Relaxed structures from a DFT study of an O dangling bond (backed by two Hf) near the interface of amorphous HfO2 on monolayer MoS2

They can include metastable forms and reference structures, such as a clean host or a free molecule. Learned potentials proposed many of the starting structures, and made any amorphous part.

A periodic cell (H7Hf46Mo16O96S32, net moment 1 μB), relaxed in HSE06+D3(BJ):
197
Lattice="12.6898 0 0 0 10.9897 0 0 0 19.6023" pbc="T T T"
S 7.739 1.43 1.544
S 7.75 6.917 1.548
S 10.941 6.903 1.53
S 9.35 9.684 1.55
S 12.54 9.673 1.522
S 1.418 1.426 1.562
S 4.571 1.434 1.571
S 10.938 1.435 1.563
S 2.998 4.169 1.589
S 6.159 4.173 1.563
S 9.355 4.168 1.559
S 12.53 4.164 1.558
S 1.426 6.912 1.55
S 4.571 6.938 1.591
S 3.015 9.681 1.556
S 6.162 9.68 1.574
Mo 2.992 0.513 3.109
Mo 6.165 0.517 3.102
Mo 9.334 0.519 3.076
Mo 12.52 0.497 3.087
Mo 1.412 3.251 3.115
Mo 4.587 3.258 3.115
Mo 7.756 3.262 3.082
Mo 10.938 3.265 3.102
Mo 3 6.005 3.111
Mo 6.173 6.009 3.097
Mo 9.349 6.011 3.08
Mo 12.525 6.004 3.084
Mo 1.424 8.749 3.073
Mo 7.754 8.749 3.079
Mo 10.955 8.742 3.053
Mo 4.586 8.763 3.113
S 1.388 1.407 4.632
S 4.581 1.425 4.649
S 7.753 1.436 4.624
S 10.909 1.416 4.62
S 6.184 4.18 4.633
S 9.341 4.185 4.626
S 12.517 4.188 4.636
S 1.415 6.926 4.629
S 4.594 6.925 4.644
S 7.767 6.928 4.622
S 10.938 6.929 4.613
S 9.362 9.644 4.568
S 12.531 9.642 4.594
S 2.987 9.663 4.638
S 6.184 9.671 4.643
S 3.004 4.175 4.657
H 9.07 10.099 6.675
H 8.966 3.418 7.149
O 2.451 2.029 7.228
O 11.827 10.688 7.226
O 9.096 10.787 7.345
O 12.012 2.582 7.354
H 6.246 5.426 7.435
O 12.4 7.554 7.378
Hf 10.661 1.217 7.537
O 6.677 6.286 7.548
O 1.538 4.741 7.611
O 3.589 6.602 7.632
O 5.275 3.872 7.795
O 4.268 9.799 7.802
O 8.89 2.809 7.897
O 1.865 9.797 7.956
Hf 3.059 0.515 8.315
O 5.13 1.084 8.253
Hf 0.999 2.838 8.344
Hf 3.538 4.715 8.273
O 10.923 4.988 8.328
Hf 12.601 9.354 8.395
Hf 0.007 5.779 8.536
O 7.516 8.973 8.485
Hf 3.204 8.229 8.588
Hf 6.539 2.587 8.654
Hf 5.936 10.213 8.836
O 1.225 7.51 8.998
O 7.456 0.665 9.243
O 0.994 1.089 9.294
Hf 7.15 7.044 9.251
O 10.428 0.708 9.431
O 9.041 6.41 9.448
O 10.667 8.834 9.382
Hf 9.062 10.051 9.392
O 2.908 3.189 9.586
O 7.431 4.369 9.565
Hf 9.55 4.388 9.624
O 5.24 8.086 9.553
O 0.5 4.24 9.876
O 3.671 5.51 10.166
O 3.128 0.172 10.318
O 12.155 6.533 10.42
O 0.403 9.699 10.361
O 5.912 2.523 10.522
O 11.059 3.184 10.589
O 2.976 8.251 10.697
O 8.418 8.535 10.846
O 5.755 10.558 10.77
Hf 10.175 7.341 10.922
O 8.518 2.633 11.018
O 6.425 6.208 11.067
Hf 1.135 0.509 11.19
Hf 0.819 7.926 11.161
Hf 10.271 1.551 11.32
Hf 4.553 6.976 11.266
O 8.841 10.92 11.304
Hf 7.068 1.052 11.42
O 10.227 5.337 11.377
Hf 2.921 3.972 11.457
Hf 6.799 4.146 11.559
Hf 12.161 4.66 11.627
Hf 4.01 10.209 11.861
O 1.472 5.393 11.953
O 1.762 2.283 12.096
O 11.602 8.243 12.112
O 12.014 0.753 12.192
O 4.854 4.205 12.298
O 5.15 8.589 12.475
O 2.051 10.231 12.481
Hf 8.243 9.293 12.756
O 4.531 0.642 13.032
O 6.842 2.418 13.04
O 8.157 4.675 13.03
O 9.249 7.393 12.985
O 1.48 7.871 13.007
O 3.727 6.519 13.113
O 7.103 10.863 13.169
O 9.785 1.685 13.297
O 12.286 3.576 13.361
O 9.934 9.824 13.516
O 12.172 6.147 13.647
O 2.754 4.016 13.681
Hf 1.756 6.061 13.97
Hf 11.03 7.939 14.047
Hf 11.161 0.35 14.133
Hf 1.294 2.588 14.136
O 5.998 5.945 14.184
Hf 8.521 3.02 14.277
Hf 4.986 7.725 14.317
Hf 5.89 0.895 14.441
Hf 4.614 4.463 14.439
Hf 8.032 6.287 14.392
O 7.149 8.309 14.372
Hf 1.58 9.439 14.369
O 12.235 9.581 14.521
O 1.673 0.524 14.659
O 3.535 9.093 14.825
O 4.77 2.497 15.134
O 9.982 6.181 15.126
Hf 11.551 4.781 15.168
O 12.423 1.751 15.338
O 0.918 4.552 15.314
O 10.172 3.273 15.446
O 1.328 7.527 15.356
O 7.511 1.79 15.531
O 7.8 4.537 15.507
O 3.422 5.842 15.453
O 5.686 10.31 15.66
O 10.17 0.53 15.806
O 9.939 8.707 15.873
O 2.238 2.578 16.097
O 5.216 7.807 16.344
O 11.973 6.522 16.425
O 7.826 6.946 16.471
O 5.265 4.511 16.586
Hf 7.037 8.904 16.569
O 1.626 9.663 16.627
Hf 1.26 0.707 16.704
Hf 3.868 9.5 16.834
Hf 11.21 2.077 17.027
Hf 4.211 2.442 17.091
O 11.818 4.066 17.148
Hf 10.166 7.116 17.107
Hf 0.811 7.714 17.231
O 8.058 10.515 17.157
O 3.317 0.52 17.29
Hf 1.203 3.97 17.282
Hf 7.184 5.072 17.322
Hf 10.247 10.181 17.348
O 12.056 0.118 17.4
Hf 3.78 5.975 17.431
Hf 7.732 1.547 17.5
O 1.616 5.909 17.834
O 3.04 7.902 17.787
O 5.785 1.568 17.909
O 11.615 8.454 17.921
O 0.528 2.199 17.999
O 3.227 3.985 18.029
O 7.807 3.433 18.123
O 5.622 9.437 18.132
O 9.728 1.264 18.181
O 9.147 5.662 18.217
O 8.987 8.518 18.267
O 5.641 6.076 18.508
H 5.809 10.302 18.515
H 9.515 4.882 18.638
H 5.793 6.845 19.062
H 8.886 8.371 19.208

A periodic cell (H7Hf46Mo16O96S32, charge +1), relaxed in HSE06+D3(BJ):
197
Lattice="12.6898 0 0 0 10.9897 0 0 0 19.6023" pbc="T T T"
S 7.694 1.476 1.531
S 9.307 4.213 1.55
S 12.482 4.208 1.545
S 10.892 6.947 1.517
S 1.379 6.957 1.537
S 7.705 6.96 1.533
S 2.966 9.728 1.54
S 9.303 9.731 1.532
S 12.492 9.722 1.509
S 1.369 1.471 1.551
S 4.525 1.48 1.557
S 10.893 1.482 1.555
S 2.95 4.215 1.576
S 6.113 4.216 1.55
S 4.523 6.981 1.574
S 6.115 9.728 1.558
Mo 10.908 8.787 3.036
Mo 12.473 0.543 3.079
Mo 2.946 0.559 3.095
Mo 6.119 0.562 3.088
Mo 9.286 0.564 3.064
Mo 1.364 3.296 3.102
Mo 4.539 3.304 3.101
Mo 7.709 3.307 3.072
Mo 10.89 3.313 3.091
Mo 12.477 6.048 3.069
Mo 2.952 6.05 3.1
Mo 6.126 6.053 3.082
Mo 9.301 6.056 3.069
Mo 1.375 8.795 3.058
Mo 4.539 8.809 3.094
Mo 7.707 8.795 3.06
S 1.343 1.454 4.618
S 4.534 1.47 4.634
S 7.706 1.479 4.613
S 10.86 1.466 4.609
S 2.958 4.218 4.644
S 6.135 4.226 4.62
S 9.292 4.231 4.616
S 12.47 4.235 4.624
S 1.363 6.974 4.616
S 4.548 6.972 4.627
S 7.718 6.976 4.606
S 10.892 6.975 4.6
S 2.941 9.709 4.62
S 6.138 9.715 4.625
S 9.314 9.688 4.55
S 12.483 9.683 4.58
H 9.097 10.096 6.659
H 8.89 3.468 7.163
O 11.801 10.792 7.151
O 2.412 1.915 7.27
O 9.09 10.776 7.34
O 11.988 2.619 7.415
H 6.219 5.418 7.397
Hf 10.589 1.288 7.497
O 6.679 6.256 7.538
O 1.513 4.618 7.626
O 3.594 6.507 7.625
O 4.353 9.755 7.733
O 5.257 3.812 7.808
O 8.823 2.817 7.877
O 0.189 7.692 7.935
O 1.929 9.759 8.012
O 5.184 1.045 8.223
Hf 3.182 0.456 8.292
Hf 3.517 4.631 8.288
O 10.857 4.943 8.312
Hf 0.987 2.715 8.407
Hf 12.644 5.618 8.533
Hf 3.303 8.188 8.517
O 7.566 8.918 8.494
Hf 12.646 9.77 8.549
Hf 6.572 2.578 8.652
Hf 6.011 10.171 8.803
O 1.263 7.412 8.889
O 7.487 0.648 9.232
O 0.757 0.88 9.291
Hf 7.16 6.976 9.253
O 10.453 0.716 9.396
O 10.746 8.901 9.388
Hf 9.097 10.043 9.381
O 9.065 6.407 9.457
O 5.249 8.06 9.525
O 2.843 3.098 9.619
O 7.421 4.4 9.58
Hf 9.526 4.376 9.685
O 0.46 4.185 9.884
O 3.713 5.408 10.173
O 3.123 0.178 10.294
O 12.167 6.494 10.37
O 5.928 2.506 10.514
O 0.477 9.639 10.51
O 11.05 3.187 10.629
O 2.925 8.106 10.58
O 5.789 10.53 10.731
O 8.469 8.538 10.848
Hf 10.205 7.35 10.916
O 8.533 2.627 10.977
O 6.411 6.201 11.085
Hf 1.169 0.483 11.248
Hf 0.834 7.821 11.189
Hf 10.293 1.528 11.322
Hf 4.532 6.954 11.255
O 8.866 10.92 11.295
Hf 7.085 1.038 11.415
O 10.241 5.351 11.401
Hf 2.94 3.938 11.494
Hf 6.79 4.132 11.582
Hf 12.156 4.649 11.671
O 1.481 5.394 11.932
Hf 4.072 10.264 11.862
O 1.774 2.264 12.119
O 11.633 8.183 12.12
O 12.035 0.736 12.197
O 4.864 4.15 12.328
O 5.091 8.584 12.451
O 2.145 10.246 12.515
Hf 8.278 9.284 12.756
O 4.617 0.716 12.966
O 6.892 2.408 13.031
O 8.173 4.668 13.019
O 9.27 7.388 12.989
O 1.517 7.867 13.007
O 3.739 6.483 13.099
O 7.119 10.844 13.159
O 9.809 1.68 13.29
O 12.3 3.556 13.377
O 9.971 9.813 13.506
O 12.201 6.12 13.643
O 2.755 4.012 13.688
Hf 1.771 6.047 13.985
Hf 11.182 0.341 14.147
Hf 11.046 7.921 14.063
Hf 1.307 2.577 14.169
O 6.008 5.928 14.18
Hf 8.549 3.02 14.281
Hf 4.996 7.71 14.311
O 7.147 8.295 14.342
Hf 8.044 6.281 14.384
Hf 1.608 9.434 14.383
Hf 5.935 0.9 14.451
Hf 4.626 4.453 14.462
O 12.259 9.569 14.513
O 1.687 0.518 14.672
O 3.559 9.088 14.835
O 4.781 2.477 15.14
O 9.998 6.167 15.12
Hf 11.566 4.772 15.188
O 0.934 4.542 15.331
O 12.437 1.743 15.354
O 1.346 7.518 15.356
O 7.535 1.786 15.53
O 10.191 3.263 15.457
O 7.812 4.53 15.499
O 3.437 5.845 15.453
O 5.706 10.314 15.653
O 10.184 0.522 15.809
O 9.951 8.699 15.867
O 2.249 2.567 16.113
O 5.236 7.804 16.331
O 11.983 6.528 16.408
O 7.843 6.94 16.454
O 5.274 4.502 16.582
Hf 7.055 8.898 16.564
O 1.639 9.652 16.628
Hf 1.272 0.696 16.724
Hf 3.891 9.491 16.842
Hf 11.223 2.07 17.044
Hf 4.225 2.425 17.104
Hf 10.174 7.11 17.108
O 8.074 10.512 17.143
O 11.831 4.065 17.162
Hf 0.823 7.708 17.236
O 3.329 0.508 17.302
Hf 1.217 3.961 17.303
Hf 7.198 5.068 17.318
O 12.067 0.107 17.407
Hf 3.792 5.967 17.44
Hf 10.256 10.174 17.355
Hf 7.747 1.54 17.509
O 1.626 5.905 17.837
O 3.057 7.894 17.785
O 5.802 1.559 17.912
O 11.622 8.443 17.922
O 0.535 2.19 18.011
O 3.242 3.979 18.034
O 7.824 3.429 18.112
O 5.649 9.413 18.126
O 9.74 1.249 18.187
O 9.151 5.661 18.213
O 8.987 8.512 18.256
O 5.656 6.072 18.5
H 5.84 10.261 18.542
H 9.516 4.889 18.652
H 5.809 6.829 19.07
H 8.868 8.36 19.194

A periodic cell (H15Hf92Mo32O192S64, charge +1), relaxed in HSE06+D3(BJ):
395
Lattice="12.6898 10.9897 0 -12.6898 10.9897 0 0 0 19.6023" pbc="T T T"
S -3.412 4.163 1.53
S -0.23 4.164 1.54
S -5.023 6.926 1.516
S -1.824 6.909 1.504
S 1.354 6.916 1.536
S 7.678 6.916 1.545
S -9.756 9.687 1.546
S -3.421 9.698 1.536
S -0.226 9.682 1.509
S 2.938 9.682 1.542
S 9.274 9.685 1.547
S -5.022 12.427 1.544
S 7.667 12.416 1.525
S 6.08 15.16 1.535
S -1.828 17.896 1.531
S 1.343 17.906 1.541
S -0.23 20.669 1.52
S 1.341 1.426 1.559
S 2.923 4.169 1.582
S 4.496 6.934 1.579
S -6.608 9.689 1.561
S 6.087 9.676 1.562
S -8.194 12.427 1.566
S -1.829 12.432 1.567
S 1.339 12.418 1.553
S 4.494 12.421 1.55
S 10.868 12.424 1.556
S -6.603 15.163 1.561
S -3.41 15.16 1.565
S -0.242 15.154 1.555
S 2.914 15.16 1.571
S 4.485 17.929 1.566
Mo -3.428 6.01 3.042
Mo -1.817 8.748 3.03
Mo -0.245 0.501 3.088
Mo -1.829 3.272 3.081
Mo 1.334 3.253 3.107
Mo -6.597 6.009 3.067
Mo -0.242 6.005 3.062
Mo 2.922 6.007 3.103
Mo 6.096 6.01 3.093
Mo -8.182 8.764 3.095
Mo -5.016 8.752 3.058
Mo 1.345 8.751 3.06
Mo 4.509 8.764 3.099
Mo 7.676 8.751 3.072
Mo -9.774 11.505 3.104
Mo -6.601 11.509 3.097
Mo -3.433 11.512 3.078
Mo -0.245 11.489 3.082
Mo 2.917 11.504 3.094
Mo 6.089 11.507 3.084
Mo 9.257 11.513 3.067
Mo 1.335 14.242 3.106
Mo 4.509 14.248 3.091
Mo -8.18 14.251 3.11
Mo -5.01 14.254 3.087
Mo -1.828 14.258 3.108
Mo 7.677 14.252 3.057
Mo -3.418 17.003 3.084
Mo -0.243 16.995 3.079
Mo 2.921 16.996 3.096
Mo -1.812 19.735 3.051
Mo 1.345 19.742 3.066
S 1.315 1.414 4.631
S -3.431 4.193 4.597
S -0.253 4.196 4.62
S 2.926 4.178 4.65
S -5.003 6.925 4.591
S -1.848 6.924 4.567
S 1.332 6.928 4.615
S 4.514 6.929 4.635
S 7.687 6.934 4.619
S -3.41 9.639 4.556
S -0.241 9.639 4.579
S -9.776 9.662 4.628
S -6.582 9.666 4.628
S 2.912 9.667 4.623
S 6.104 9.676 4.631
S 9.283 9.651 4.561
S -8.185 12.416 4.644
S -5.014 12.424 4.626
S -1.85 12.404 4.625
S 1.319 12.398 4.622
S 4.508 12.418 4.629
S 7.673 12.432 4.607
S 10.83 12.424 4.607
S -6.586 15.174 4.632
S -3.426 15.178 4.631
S -0.243 15.182 4.633
S 2.935 15.164 4.639
S 6.107 15.173 4.605
S -1.825 17.923 4.614
S 1.338 17.918 4.622
S 4.521 17.912 4.62
S -0.234 20.633 4.593
H -3.62 10.113 6.676
H 9.084 10.112 6.657
H -1.419 7.403 6.931
H -3.799 3.479 7.138
O 11.799 10.816 7.134
O 2.499 12.962 7.201
H -3.69 14.409 7.162
O -0.789 10.654 7.269
O 9.086 10.799 7.33
O -10.295 12.978 7.284
O -0.705 2.63 7.384
H 6.238 5.435 7.418
O -0.563 7.482 7.36
O -3.531 10.784 7.357
O -0.622 13.568 7.357
H 6.287 16.43 7.433
O 6.704 6.275 7.535
Hf -1.948 12.174 7.541
Hf 10.581 12.301 7.492
O 1.533 4.676 7.649
O -5.979 6.301 7.561
O 1.576 15.725 7.591
O 3.636 17.615 7.615
O 3.589 6.537 7.655
O -8.328 9.838 7.748
O 4.299 9.749 7.813
O -7.399 14.844 7.824
O 5.297 14.866 7.79
O 1.895 9.727 7.938
O -3.78 13.815 7.921
O 8.843 13.822 7.857
O -10.745 9.849 8.037
O 0.23 18.758 7.962
O -7.479 12.095 8.235
O 5.154 12.05 8.239
Hf 3.536 4.658 8.304
Hf 3.086 11.44 8.294
Hf -9.49 11.549 8.321
Hf 1.082 13.795 8.313
Hf 3.578 15.729 8.273
O -1.77 15.966 8.27
Hf 0.95 2.795 8.419
O -1.73 4.998 8.384
Hf -0.042 9.258 8.395
Hf -9.367 8.278 8.543
O -5.103 8.968 8.493
O 7.546 8.957 8.488
Hf -0.001 16.676 8.525
Hf 0.061 5.788 8.576
Hf 3.233 8.174 8.613
Hf 6.549 13.571 8.649
Hf -0.031 20.839 8.561
Hf -6.072 13.61 8.662
Hf -6.662 10.224 8.818
Hf 5.968 10.197 8.828
O 1.303 18.468 8.912
O 1.265 7.484 9.054
Hf 7.179 7.015 9.245
O -5.178 11.666 9.245
O 7.479 11.66 9.235
O 0.741 0.942 9.307
Hf -5.497 7.037 9.272
O 1.058 12.068 9.284
O -1.98 8.831 9.41
Hf -3.567 10.057 9.412
Hf 9.085 10.064 9.372
O -2.214 11.705 9.44
O 10.455 11.725 9.389
O -3.591 17.42 9.421
O -1.942 19.926 9.386
O -3.609 6.429 9.47
O -7.412 8.132 9.54
O 2.889 3.106 9.624
O 5.274 8.034 9.553
O 2.92 14.212 9.571
O -5.226 15.406 9.572
Hf -3.12 15.388 9.628
O 7.452 15.385 9.577
Hf -3.111 4.406 9.667
O 0.523 4.226 9.916
O 0.502 15.23 9.851
O 3.703 5.459 10.187
O 3.728 16.502 10.164
O 0.442 9.692 10.342
O 3.169 11.135 10.301
O -9.565 11.223 10.317
O -0.5 17.526 10.362
O -0.496 6.529 10.463
O -6.729 13.531 10.521
O 5.933 13.514 10.517
O 0.48 20.674 10.523
O -1.605 3.194 10.621
O -1.606 14.198 10.593
O 2.961 19.186 10.617
O 3.042 8.246 10.728
O -6.903 10.587 10.741
O 8.471 8.544 10.836
O 5.796 10.538 10.762
O -4.23 8.553 10.866
Hf -2.472 18.362 10.897
Hf -2.47 7.352 10.954
O -4.136 13.645 10.998
O 8.547 13.624 11
O -6.255 6.233 11.077
O 6.476 6.209 11.091
Hf 0.872 7.932 11.171
Hf 1.176 11.494 11.182
Hf 0.851 18.857 11.193
Hf 4.596 6.948 11.286
O -3.808 10.941 11.315
O 8.874 10.928 11.288
Hf -11.516 11.514 11.256
Hf 10.3 12.539 11.317
Hf -2.377 12.555 11.323
Hf 4.565 17.998 11.264
O -2.437 5.348 11.405
Hf 7.095 12.042 11.411
Hf -5.583 12.057 11.425
O -2.423 16.359 11.37
Hf 2.957 3.954 11.498
Hf 2.957 14.977 11.456
Hf -5.851 15.147 11.583
Hf 6.816 15.14 11.561
Hf -0.507 15.662 11.636
Hf -0.499 4.669 11.668
Hf 4.047 10.182 11.848
Hf -8.62 10.289 11.869
O 1.498 16.429 11.92
O 1.515 5.374 11.981
O 1.783 2.291 12.135
O -1.04 8.259 12.13
O 1.808 13.28 12.082
O -1.047 19.197 12.114
O -0.65 0.762 12.208
O -0.633 11.753 12.184
O -7.792 15.198 12.321
O 4.878 15.187 12.301
O -7.561 8.63 12.47
O 5.203 8.574 12.471
O 2.081 10.221 12.47
O -10.544 10.282 12.528
Hf 8.276 9.296 12.749
Hf -4.398 9.31 12.771
O -4.512 4.683 13.023
O -3.396 7.407 12.998
O 1.529 7.864 13.021
O 4.567 11.614 13.016
O -8.076 11.72 12.995
O -5.786 13.422 13.045
O 6.875 13.412 13.027
O -4.481 15.676 13.037
O -3.408 18.393 12.984
O 1.528 18.888 13.013
O 3.769 6.513 13.137
O 3.759 17.519 13.101
O -5.56 10.869 13.167
O 7.142 10.871 13.162
O -2.858 12.695 13.297
O 9.812 12.682 13.291
O -0.379 3.576 13.392
O -0.361 14.575 13.35
O -2.707 9.841 13.522
O 9.971 9.829 13.506
O -0.485 6.144 13.65
O -0.47 17.142 13.649
O 2.799 4.01 13.705
O 2.771 15.033 13.667
Hf 1.798 6.062 13.991
Hf 1.786 17.063 13.977
Hf -1.613 7.945 14.063
Hf 11.184 11.35 14.144
Hf -1.48 11.352 14.133
Hf 1.334 13.582 14.13
Hf -1.634 18.937 14.052
Hf 1.323 2.602 14.179
O -6.666 5.958 14.181
O 6.04 5.953 14.199
Hf -7.673 7.742 14.319
Hf 5.031 7.736 14.324
Hf -4.119 14.027 14.289
Hf 8.549 14.016 14.275
Hf -4.627 6.294 14.388
O -5.517 8.318 14.358
O 7.189 8.319 14.376
Hf 1.619 9.441 14.37
Hf 5.917 11.888 14.429
Hf 4.642 15.466 14.439
Hf -4.617 17.291 14.399
Hf 1.619 20.45 14.392
Hf 4.654 4.475 14.469
O -0.415 9.591 14.534
Hf -6.743 11.909 14.459
O -0.419 20.583 14.507
O 1.707 11.52 14.647
O -10.98 11.531 14.69
O -9.119 9.107 14.845
O 3.572 9.096 14.824
O -2.679 6.181 15.13
O 4.799 13.495 15.12
O -2.664 17.185 15.126
Hf -1.112 4.785 15.18
O -7.884 13.49 15.157
Hf -1.098 15.784 15.182
O 0.95 4.556 15.333
O -0.226 12.757 15.335
O 0.955 15.553 15.316
O -0.238 1.755 15.361
O 1.361 7.533 15.365
O 3.454 16.85 15.447
O 1.36 18.528 15.36
O -2.493 3.277 15.454
O -4.864 4.544 15.499
O 3.449 5.839 15.477
O -5.137 12.796 15.54
O 7.538 12.785 15.523
O -2.472 14.276 15.454
O -4.848 15.539 15.515
O -6.967 10.328 15.657
O 5.721 10.315 15.65
O -2.479 11.533 15.801
O 10.196 11.528 15.815
O -2.726 8.714 15.868
O 9.985 8.718 15.875
O 2.267 2.587 16.129
O 2.275 13.577 16.086
O -7.436 7.822 16.342
O -0.69 6.54 16.42
O 5.252 7.817 16.351
O -0.679 17.516 16.434
O -4.834 6.954 16.46
O 7.868 6.96 16.475
Hf -5.613 8.915 16.57
Hf 7.069 8.916 16.571
O -11.036 9.672 16.639
O 1.662 9.671 16.625
O -7.388 15.51 16.601
O 5.292 15.51 16.576
Hf -11.402 11.707 16.734
Hf 1.298 11.704 16.697
Hf -8.783 9.511 16.848
Hf 3.902 9.507 16.835
Hf -1.455 2.09 17.042
Hf -1.439 13.074 17.031
Hf -2.5 7.124 17.107
O -4.594 10.533 17.143
Hf -8.447 13.437 17.114
Hf 4.247 13.437 17.082
Hf -2.486 18.117 17.116
O -0.847 4.08 17.159
Hf 0.84 7.726 17.238
O 8.092 10.523 17.157
O -0.83 15.063 17.155
Hf 0.847 18.71 17.241
Hf 1.231 3.983 17.306
Hf -5.477 5.08 17.316
Hf -2.409 10.191 17.34
O -9.342 11.517 17.315
O 3.352 11.519 17.28
Hf 1.244 14.964 17.283
Hf -5.468 16.076 17.33
Hf 10.277 10.191 17.357
O -0.598 11.116 17.394
O 12.082 11.118 17.419
Hf 3.813 16.973 17.432
Hf 3.812 5.985 17.452
Hf 7.761 12.545 17.494
Hf -4.922 12.55 17.514
O 1.641 5.923 17.85
O 3.072 7.912 17.791
O 1.657 16.904 17.835
O 3.077 18.9 17.79
O -1.055 8.466 17.921
O -6.868 12.562 17.922
O 5.816 12.561 17.903
O -1.036 19.448 17.93
O 0.549 2.214 18.021
O 3.261 3.999 18.048
O 0.572 13.192 17.995
O 3.265 14.979 18.025
O -7.022 9.448 18.13
O 5.654 9.458 18.128
O -4.851 14.436 18.132
O 7.832 14.431 18.116
O -3.52 5.671 18.214
O -2.925 12.263 18.181
O 9.752 12.263 18.188
O -3.504 16.661 18.221
O -3.692 8.529 18.25
O 9.028 8.53 18.271
O -7.017 6.084 18.503
O 5.681 6.092 18.516
H -6.838 10.312 18.515
H 5.836 10.328 18.503
H -3.152 4.891 18.635
H -3.138 15.883 18.648
H -6.858 6.849 19.061
H 5.839 6.858 19.072
H -3.806 8.393 19.192
H 8.93 8.398 19.215
